Relaxed structures from a DFT study of the aqueous equilibrium [Ru(C3H4N2)(H2O)5]³⁺ ⇌ [Ru(C3H4N2)(OH)(H2O)4]²⁺ + H⁺; ligand, in any protonation state: pyrazole

They can include metastable forms and fragments. Learned potentials proposed many of the starting structures.

A dissolved species (3 C, 14 H, 2 N, 5 O and 1 Ru atoms, charge +3, doublet), relaxed in B3LYP-D4 in a continuum of water:
25
pbc="F F F"
Ru -0.649 0.028 -0.571
C 2.216 0.476 2.35
C 2.629 -0.79 1.923
C 1.752 -1.136 0.896
N 0.857 -0.139 0.711
N 1.161 0.828 1.604
H 2.598 1.138 3.124
H 3.457 -1.376 2.311
H 1.71 -2.032 0.282
O 0.569 0.849 -1.983
O -2.25 0.21 -1.885
O -0.226 -1.863 -1.358
O -1.922 -0.79 0.796
O -1.031 1.937 0.212
H -0.471 -2.604 -0.776
H -2.608 -0.214 1.179
H 0.992 1.701 -1.77
H -0.935 2.661 -0.433
H -2.543 1.11 -2.114
H 0.603 1.683 1.634
H 1.253 0.27 -2.367
H -0.659 -2.044 -2.211
H -2.345 -1.635 0.558
H -1.919 2.04 0.6
H -2.237 -0.308 -2.71

A dissolved species (3 C, 14 H, 2 N, 5 O and 1 Ru atoms, charge +3, doublet), relaxed in B3LYP-D4 in a continuum of water:
25
pbc="F F F"
Ru 0.457 -0.665 -0.072
C -2.329 2.314 0.478
C -1.267 3.157 0.137
C -0.186 2.309 -0.098
N -0.568 1.027 0.09
N -1.873 1.056 0.438
H -3.364 2.525 0.743
H -1.284 4.242 0.071
H 0.836 2.54 -0.389
O -0.09 -0.83 -2.028
O -1.27 -1.712 0.499
O 1.022 -0.521 1.882
O 2.159 0.396 -0.673
O 1.526 -2.441 -0.206
H 1.019 -3.258 -0.362
H -0.682 -1.566 -2.271
H -1.17 -2.237 1.314
H 0.682 -1.197 2.496
H 2.817 -0.15 -1.14
H -2.366 0.183 0.633
H -1.609 -2.328 -0.176
H 2.643 0.824 0.057
H 2.307 -2.469 -0.786
H 1.975 -0.415 2.059
H 0.617 -0.784 -2.698

A dissolved species (3 C, 14 H, 2 N, 5 O and 1 Ru atoms, charge +3, doublet), relaxed in B3LYP-D4 in a continuum of water:
25
pbc="F F F"
Ru -0.503 -0.574 -0.278
C 2.362 2.259 0.56
C 1.431 2.695 1.508
C 0.342 1.835 1.376
N 0.596 0.93 0.405
N 1.828 1.209 -0.076
H 3.355 2.623 0.301
H 1.537 3.528 2.198
H -0.603 1.81 1.913
O -1.932 -0.25 1.215
O -1.544 0.705 -1.477
O 0.925 -0.874 -1.784
O 0.522 -1.868 0.92
O -1.648 -2.144 -1.013
H 2.217 0.645 -0.833
H -2.799 -0.65 1.019
H -1.679 -0.586 2.094
H -1.427 0.619 -2.441
H -2.498 0.801 -1.302
H 1.266 -1.785 -1.833
H 0.614 -0.656 -2.681
H 0.016 -2.328 1.614
H 1.1 -2.524 0.489
H -1.181 -2.861 -1.478
H -2.294 -2.56 -0.415

A dissolved species (3 C, 14 H, 2 N, 5 O and 1 Ru atoms, charge +3, doublet), relaxed in B3LYP-D4 in a continuum of water:
25
pbc="F F F"
Ru -0.586 0.547 0.062
C 2.383 -2.284 0.395
C 2.587 -2.003 -0.96
C 1.643 -1.028 -1.279
N 0.909 -0.734 -0.183
N 1.377 -1.51 0.819
H 2.881 -2.975 1.073
H 3.325 -2.452 -1.62
H 1.444 -0.521 -2.22
O 0.735 1.998 0.618
O -0.73 -0.082 2.058
O -0.442 1.143 -1.94
O -2.138 1.901 0.327
O -1.922 -0.892 -0.493
H -0.57 0.621 2.713
H -2.656 2.155 -0.458
H -2.529 -1.231 0.19
H 0.698 2.315 1.538
H -1.3 1.143 -2.403
H -2.769 1.728 1.048
H 0.818 2.778 0.04
H -1.591 -0.474 2.292
H -2.445 -0.732 -1.299
H 0.956 -1.448 1.747
H -0.078 2.038 -2.066

A dissolved species (3 C, 14 H, 2 N, 5 O and 1 Ru atoms, charge +3, doublet), relaxed in B3LYP-D4 in a continuum of water:
25
pbc="F F F"
Ru -0.054 0.608 -0.537
C 0.351 -2.845 1.668
C -0.018 -2.021 2.737
C -0.209 -0.759 2.178
N 0.028 -0.811 0.848
N 0.367 -2.088 0.564
H 0.598 -3.904 1.623
H -0.129 -2.308 3.779
H -0.498 0.178 2.647
O -2.01 0.166 -0.893
O 1.899 1.079 -0.186
O -0.607 2.022 0.906
O -0.157 2.075 -2.005
O 0.537 -0.818 -1.957
H 0.591 -2.351 -0.397
H -2.66 0.867 -0.703
H -2.235 -0.217 -1.761
H 2.544 0.9 -0.894
H 2.087 1.967 0.169
H -0.502 2.946 0.615
H -1.529 1.946 1.209
H -0.069 3.007 -1.739
H 0.387 1.95 -2.803
H -0.102 -0.962 -2.678
H 1.389 -0.627 -2.389

A dissolved species (3 C, 14 H, 2 N, 5 O and 1 Ru atoms, charge +3, doublet), relaxed in B3LYP-D4 in a continuum of water:
25
pbc="F F F"
Ru 0.604 0.217 -0.505
C -2.377 -0.256 2.295
C -2.802 -1.282 1.446
C -1.888 -1.289 0.393
N -0.963 -0.324 0.59
N -1.282 0.289 1.752
H -2.778 0.116 3.236
H -3.661 -1.933 1.581
H -1.843 -1.923 -0.489
O -0.531 1.626 -1.446
O 1.091 1.612 0.982
O 2.237 0.81 -1.644
O 0.087 -1.144 -2.008
O 1.747 -1.198 0.411
H 2.155 -1.876 -0.158
H -0.639 1.544 -2.411
H 2.966 1.258 -1.179
H 1.134 2.533 0.669
H 0.203 -2.08 -1.763
H -0.701 1.055 2.096
H 2.635 0.158 -2.247
H 2.424 -0.897 1.045
H -0.354 2.563 -1.245
H 1.94 1.444 1.429
H 0.595 -1.026 -2.831

A dissolved species (3 C, 14 H, 2 N, 5 O and 1 Ru atoms, charge +3, doublet), relaxed in B3LYP-D4 in a continuum of water:
25
pbc="F F F"
Ru 0.381 -0.454 0.542
C -1.662 1.315 -2.562
C -1.707 2.414 -1.699
C -1.045 2.001 -0.543
N -0.624 0.726 -0.695
N -1.011 0.332 -1.929
H -2.046 1.171 -3.571
H -2.163 3.382 -1.891
H -0.845 2.534 0.382
O 2.127 0.02 -0.401
O -1.348 -0.95 1.503
O 0.628 1.134 1.883
O 0.112 -2.025 -0.821
O 1.418 -1.7 1.842
H 2.583 -0.694 -0.882
H 1.909 -2.448 1.459
H -1.431 -0.676 2.435
H -0.503 -2.719 -0.521
H 0.401 0.908 2.803
H -0.798 -0.615 -2.249
H 2.798 0.498 0.12
H -1.636 -1.88 1.444
H 1.531 1.495 1.914
H 1.996 -1.281 2.504
H 0.934 -2.487 -1.066

A dissolved species (3 C, 14 H, 2 N, 5 O and 1 Ru atoms, charge +3, doublet), relaxed in B3LYP-D4 in a continuum of water:
25
pbc="F F F"
Ru -0.565 -0.347 -0.455
C 2.503 0.806 2.035
C 1.913 2.069 1.917
C 0.812 1.884 1.083
N 0.736 0.585 0.716
N 1.773 -0.048 1.306
H 3.381 0.466 2.581
H 2.246 2.995 2.379
H 0.072 2.595 0.725
O 0.459 -2.139 -0.084
O 0.632 -0.008 -2.071
O -1.943 -1.327 -1.663
O -1.58 1.453 -0.794
O -1.776 -0.7 1.149
H 1.054 -0.781 -2.489
H -2.637 -0.244 1.166
H -2.413 -0.799 -2.333
H 0.782 -2.59 -0.885
H -1.431 1.836 -1.678
H 1.905 -1.05 1.16
H -1.93 -1.629 1.401
H 0.283 0.557 -2.784
H -2.547 1.378 -0.699
H -1.667 -2.158 -2.09
H -0.06 -2.803 0.405

A dissolved species with 12 outer waters (3 C, 38 H, 2 N, 17 O and 1 Ru atoms, charge +3, doublet), relaxed in B3LYP-D4 in a continuum of water:
61
pbc="F F F"
Ru 0.169 -1.01 0.741
C 1.782 -0.643 4.534
C 2.351 -1.887 4.256
C 1.915 -2.209 2.966
N 1.131 -1.222 2.494
N 1.063 -0.284 3.46
H 1.841 0.001 5.409
H 2.993 -2.476 4.905
H 2.115 -3.085 2.354
O 1.865 -0.278 -0.118
O -0.853 -0.816 -1.019
O 0.757 -2.943 0.146
O -1.539 -1.795 1.559
O -0.462 0.875 1.436
H -0.044 -3.48 -0.069
H -2.279 -1.121 1.602
H 1.953 0.674 -0.442
H -0.286 1.665 0.851
H -1.193 0.097 -1.274
H 0.52 0.563 3.282
H 2.212 -0.875 -0.831
H 1.33 -2.909 -0.661
H -1.84 -2.601 1.066
H -1.449 0.849 1.569
H -0.486 -1.233 -1.845
O -4.434 0.883 3.956
H -4.491 1.83 4.158
H -5.356 0.579 3.957
O -0.328 0.933 -4.136
H -0.87 1.221 -3.369
H 0.537 1.386 -4.028
O 4.568 3.103 0.032
H 5.357 2.596 -0.218
H 4.771 4.015 -0.231
O -4.282 1.266 -0.649
H -4.826 2.063 -0.538
H -4.855 0.636 -1.115
O -1.749 1.53 -1.765
H -2.679 1.536 -1.443
H -1.258 2.181 -1.211
O -0.089 2.972 -0.147
H 0.833 2.824 -0.49
H -0.118 3.862 0.235
O 2.219 2.073 -3.787
H 2.898 1.506 -4.187
H 2.345 2.942 -4.203
O 2.257 2.133 -1.038
H 2.311 2.132 -2.023
H 3.112 2.5 -0.698
O 0.133 -1.593 -3.386
H -0.356 -2.224 -3.936
H -0.024 -0.687 -3.778
O 2.303 -2.198 -1.924
H 1.635 -2.021 -2.633
H 3.091 -2.569 -2.348
O -1.756 -3.995 0.01
H -1.965 -4.87 0.376
H -2.269 -3.929 -0.812
O -3.064 0.333 1.661
H -3.572 0.64 0.875
H -3.597 0.552 2.465

A dissolved species (3 C, 13 H, 2 N, 5 O and 1 Ru atoms, charge +2, doublet), relaxed in B3LYP-D4 in a continuum of water:
24
pbc="F F F"
Ru -0.505 -0.267 -0.767
C 2.119 -0.069 2.43
C 2.271 1.258 2.033
C 1.439 1.405 0.917
N 0.822 0.239 0.654
N 1.247 -0.641 1.583
H 2.563 -0.639 3.243
H 2.901 2.015 2.493
H 1.253 2.278 0.297
O -0.407 1.663 -1.602
O -2.084 0.403 0.503
O 0.838 -0.97 -1.943
O -2.013 -0.768 -2.167
O -0.6 -2.194 0.088
H 0.893 -1.598 1.567
H -1.058 1.816 -2.309
H 0.456 1.888 -1.993
H -2.13 1.362 0.658
H -2.147 -0.018 1.378
H 1.141 -0.303 -2.582
H -2.621 -1.476 -1.892
H -2.573 -0.035 -2.479
H -1.481 -2.452 0.413
H -0.325 -2.898 -0.525

A dissolved species (3 C, 13 H, 2 N, 5 O and 1 Ru atoms, charge +2, doublet), relaxed in B3LYP-D4 in a continuum of water:
24
pbc="F F F"
Ru -0.049 -0.182 0.88
C 0.113 -0.045 -3.261
C 1.129 0.882 -3.038
C 1.235 0.981 -1.645
N 0.337 0.166 -1.063
N -0.333 -0.447 -2.059
H -0.319 -0.441 -4.178
H 1.713 1.413 -3.785
H 1.9 1.588 -1.035
O 1.57 1.03 1.468
O -1.666 -1.385 0.264
O -1.303 1.545 0.881
O 1.118 -1.702 0.974
O -0.591 -0.412 2.914
H -2.258 1.393 0.776
H -2.54 -1.016 0.484
H 0.743 -2.481 0.529
H 0.121 -0.248 3.557
H 2.43 0.591 1.342
H -1.073 -1.111 -1.833
H 1.547 1.287 2.406
H -1.203 2.154 1.632
H -0.967 -1.279 3.146
H -1.656 -2.282 0.643

A dissolved species (3 C, 13 H, 2 N, 5 O and 1 Ru atoms, charge +2, doublet), relaxed in B3LYP-D4 in a continuum of water:
24
pbc="F F F"
Ru -0.205 0.855 0.009
C 1.442 -2.884 -0.667
C 1.181 -3.08 0.688
C 0.605 -1.881 1.127
N 0.522 -1.016 0.101
N 1.035 -1.642 -0.977
H 1.882 -3.533 -1.422
H 1.382 -3.972 1.276
H 0.249 -1.594 2.113
O -0.72 0.777 2.051
O 1.487 1.681 0.388
O 0.35 0.919 -2.027
O -2.095 0.009 -0.507
O -1.157 2.737 -0.134
H 1.068 -1.157 -1.874
H -0.436 1.562 2.551
H -1.678 0.703 2.205
H 1.619 1.828 1.339
H -0.366 1.176 -2.635
H 1.081 1.539 -2.199
H -2.826 0.168 0.114
H -2.437 0.218 -1.393
H -1.179 3.253 0.691
H -0.804 3.333 -0.817

A dissolved species (3 C, 13 H, 2 N, 5 O and 1 Ru atoms, charge +2, doublet), relaxed in B3LYP-D4 in a continuum of water:
24
pbc="F F F"
Ru -0.051 -0.137 -0.777
C 0.841 1.319 2.849
C 0.119 0.209 3.36
C -0.31 -0.471 2.234
N 0.135 0.207 1.136
N 0.842 1.305 1.518
H 1.351 2.113 3.395
H -0.056 -0.049 4.402
H -0.895 -1.383 2.134
O 1.132 1.571 -1.031
O -1.158 -1.914 -0.483
O 1.673 -1.254 -0.775
O -1.773 0.977 -0.85
O -0.222 -0.431 -2.874
H 0.687 2.299 -1.499
H -1.717 1.832 -1.312
H -1.963 -1.801 0.052
H 0.476 -0.043 -3.429
H 1.595 -2.183 -1.054
H -1.453 -2.334 -1.309
H -2.569 0.523 -1.179
H 2.435 -0.871 -1.244
H -0.356 -1.34 -3.194
H 1.238 1.857 -0.069

A dissolved species (3 C, 13 H, 2 N, 5 O and 1 Ru atoms, charge +2, doublet), relaxed in B3LYP-D4 in a continuum of water:
24
pbc="F F F"
Ru 0.632 -0.464 -0.137
C -2.059 2.007 1.518
C -2.439 2.315 0.186
C -1.601 1.544 -0.6
N -0.784 0.831 0.229
N -1.068 1.118 1.528
H -2.465 2.395 2.452
H -3.214 3.003 -0.144
H -1.524 1.451 -1.681
O -0.718 -2.008 -0.043
O 2.03 1.037 -0.223
O 2.194 -1.865 -0.463
O 0.894 -0.509 1.94
O 0.394 -0.307 -2.231
H -0.764 -2.6 -0.815
H 0.139 0.096 2.227
H 2.653 1.084 0.524
H 2.387 -2.488 0.259
H -0.488 -0.561 -2.554
H 0.734 -1.378 2.345
H -0.675 -2.571 0.751
H 1.024 -0.845 -2.741
H 2.165 -2.389 -1.282
H 2.553 1.104 -1.042

A dissolved species (3 C, 13 H, 2 N, 5 O and 1 Ru atoms, charge +2, doublet), relaxed in B3LYP-D4 in a continuum of water:
24
pbc="F F F"
Ru -0.042 -0.079 -0.769
C -0.323 -0.561 3.2
C 0.414 0.649 3.291
C 0.632 1.02 1.976
N 0.054 0.081 1.172
N -0.531 -0.888 1.927
H -0.702 -1.193 4.004
H 0.736 1.167 4.192
H 1.151 1.876 1.55
O 1.041 1.71 -1.074
O -1.054 -1.874 -0.403
O 1.712 -1.148 -0.803
O -1.808 0.971 -0.799
O -0.206 -0.289 -2.877
H 1.761 1.625 -1.723
H -1.855 1.724 -1.416
H -1.103 -1.851 0.604
H 0.48 0.131 -3.423
H 1.631 -2.098 -1
H -1.969 -1.887 -0.734
H -2.618 0.446 -0.925
H 2.434 -0.799 -1.355
H -0.331 -1.188 -3.227
H 0.496 2.454 -1.385

A dissolved species (3 C, 13 H, 2 N, 5 O and 1 Ru atoms, charge +2, doublet), relaxed in B3LYP-D4 in a continuum of water:
24
pbc="F F F"
Ru -0.296 0.669 -0.596
C 1.559 -1.6 2.33
C 0.374 -2.333 2.309
C -0.429 -1.703 1.35
N 0.23 -0.655 0.824
N 1.433 -0.611 1.431
H 2.471 -1.712 2.914
H 0.128 -3.205 2.908
H -1.433 -1.947 1.013
O -0.914 1.978 0.664
O 0.445 -0.678 -2.075
O -0.748 1.938 -2.227
O -2.195 -0.219 -0.789
O 1.613 1.547 -0.401
H 2.099 0.119 1.173
H -1.874 1.914 0.802
H -0.072 -1.491 -2.208
H 1.373 -0.956 -1.99
H -0.313 2.808 -2.203
H -1.692 2.113 -2.385
H -2.755 -0.143 0.003
H -2.726 0.151 -1.516
H 1.575 2.478 -0.117
H 2.147 1.537 -1.214

A dissolved species (3 C, 13 H, 2 N, 5 O and 1 Ru atoms, charge +2, doublet), relaxed in B3LYP-D4 in a continuum of water:
24
pbc="F F F"
Ru 0.024 -0.243 -0.853
C -0.533 1.635 2.797
C 0.629 0.956 3.157
C 0.999 0.233 2.017
N 0.115 0.459 1.029
N -0.806 1.312 1.522
H -1.177 2.316 3.35
H 1.138 0.983 4.117
H 1.844 -0.432 1.856
O -1.799 0.794 -1.09
O 0.875 1.303 -1.607
O -0.181 -1.135 -2.76
O 1.839 -1.276 -0.591
O -1.004 -1.951 -0.091
H -0.571 -2.81 -0.23
H 1.836 1.181 -1.692
H -2.57 0.229 -1.276
H -0.7 -0.619 -3.401
H 2.617 -0.702 -0.478
H 2.06 -1.872 -1.328
H -1.931 -2.062 -0.36
H 0.651 -1.366 -3.21
H -1.58 1.613 0.929
H -1.773 1.454 -1.806

A dissolved species (3 C, 13 H, 2 N, 5 O and 1 Ru atoms, charge +2, doublet), relaxed in B3LYP-D4 in a continuum of water:
24
pbc="F F F"
Ru 0.059 0.749 0.49
C -0.468 -2.317 -2.25
C 0.804 -2.704 -1.833
C 1.179 -1.758 -0.871
N 0.195 -0.855 -0.716
N -0.795 -1.211 -1.56
H -1.154 -2.744 -2.978
H 1.38 -3.558 -2.181
H 2.093 -1.677 -0.288
O 0.831 1.948 -0.795
O -1.886 1.056 -0.264
O -0.73 -0.531 2.002
O -0.175 2.324 1.885
O 1.998 0.417 1.241
H -1.648 -0.653 -1.599
H 0.21 2.179 -1.507
H -2.019 1.926 -0.68
H -2.588 0.974 0.407
H -1.693 -0.508 2.133
H -0.33 -0.458 2.886
H -0.773 3.037 1.601
H 0.65 2.759 2.162
H 2.689 0.732 0.631
H 2.171 0.872 2.083

A dissolved species (3 C, 13 H, 2 N, 5 O and 1 Ru atoms, charge +2, doublet), relaxed in B3LYP-D4 in a continuum of water:
24
pbc="F F F"
Ru -0.172 0.177 -0.86
C 1.45 -1.117 2.723
C 0.122 -1.35 3.075
C -0.627 -0.965 1.957
N 0.196 -0.524 0.989
N 1.451 -0.626 1.473
H 2.382 -1.265 3.265
H -0.25 -1.746 4.016
H -1.703 -0.983 1.799
O 0.032 -1.54 -1.691
O -0.332 2.127 -0.009
O -0.55 1.101 -2.724
O -2.239 -0.154 -0.611
O 1.903 0.438 -1.128
H 2.239 -0.34 0.891
H -0.806 -2.033 -1.694
H 0.286 2.799 -0.344
H -1.215 2.535 -0.022
H 0.168 1.016 -3.376
H -1.363 0.823 -3.182
H -2.755 -0.024 -1.427
H -2.659 0.421 0.053
H 2.174 1.349 -1.337
H 2.267 -0.12 -1.838

A dissolved species with 12 outer waters (3 C, 37 H, 2 N, 17 O and 1 Ru atoms, charge +2, doublet), relaxed in B3LYP-D4 in a continuum of water:
60
pbc="F F F"
Ru 0.636 0.181 -0.389
C 1.164 0.204 -4.501
C 2.347 0.876 -4.199
C 2.371 0.966 -2.801
N 1.272 0.385 -2.291
N 0.553 -0.068 -3.336
H 0.722 -0.095 -5.449
H 3.088 1.251 -4.9
H 3.105 1.416 -2.139
O 2.151 1.481 0.293
O -0.888 -1.066 -1.133
O -0.633 1.85 -0.65
O 1.831 -1.353 -0.072
O -0.086 0.114 1.543
H -1.587 1.586 -0.559
H -1.764 -0.633 -0.987
H 1.68 -2.068 -0.71
H 0.527 0.025 2.325
H 2.781 1.021 0.899
H -0.312 -0.579 -3.153
H 1.752 2.254 0.761
H -0.414 2.544 0.028
H -0.998 -0.229 1.757
H -0.934 -1.96 -0.67
O 3.604 -0.36 1.629
H 3.158 -0.934 0.955
H 4.556 -0.527 1.568
O 0.59 3.582 0.959
H 0.827 4.301 0.314
H 0.315 4.013 1.782
O -0.565 -5.543 -1.5
H 0.377 -5.765 -1.572
H -0.844 -5.375 -2.414
O -3.601 0.54 4.339
H -2.899 0.81 4.952
H -4.105 1.353 4.175
O 0.988 -3.003 1.933
H 0.66 -2.496 2.691
H 1.349 -2.32 1.314
O 1.668 -0.036 3.534
H 1.567 -0.8 4.121
H 2.476 -0.221 3.001
O -1.036 -3.375 0.127
H -0.32 -3.341 0.81
H -0.843 -4.154 -0.448
O 1.239 5.209 -1.091
H 0.78 4.682 -1.791
H 0.832 6.088 -1.124
O -2.939 0.561 -0.395
H -3.846 0.712 -0.699
H -2.989 0.213 0.535
O -2.607 -0.549 2.017
H -2.969 -0.17 2.853
H -2.887 -1.499 1.979
O -3.227 -3.184 1.736
H -4.048 -3.329 1.243
H -2.498 -3.361 1.089
O -0.005 3.493 -2.859
H -0.822 3.839 -3.248
H -0.3 2.845 -2.184
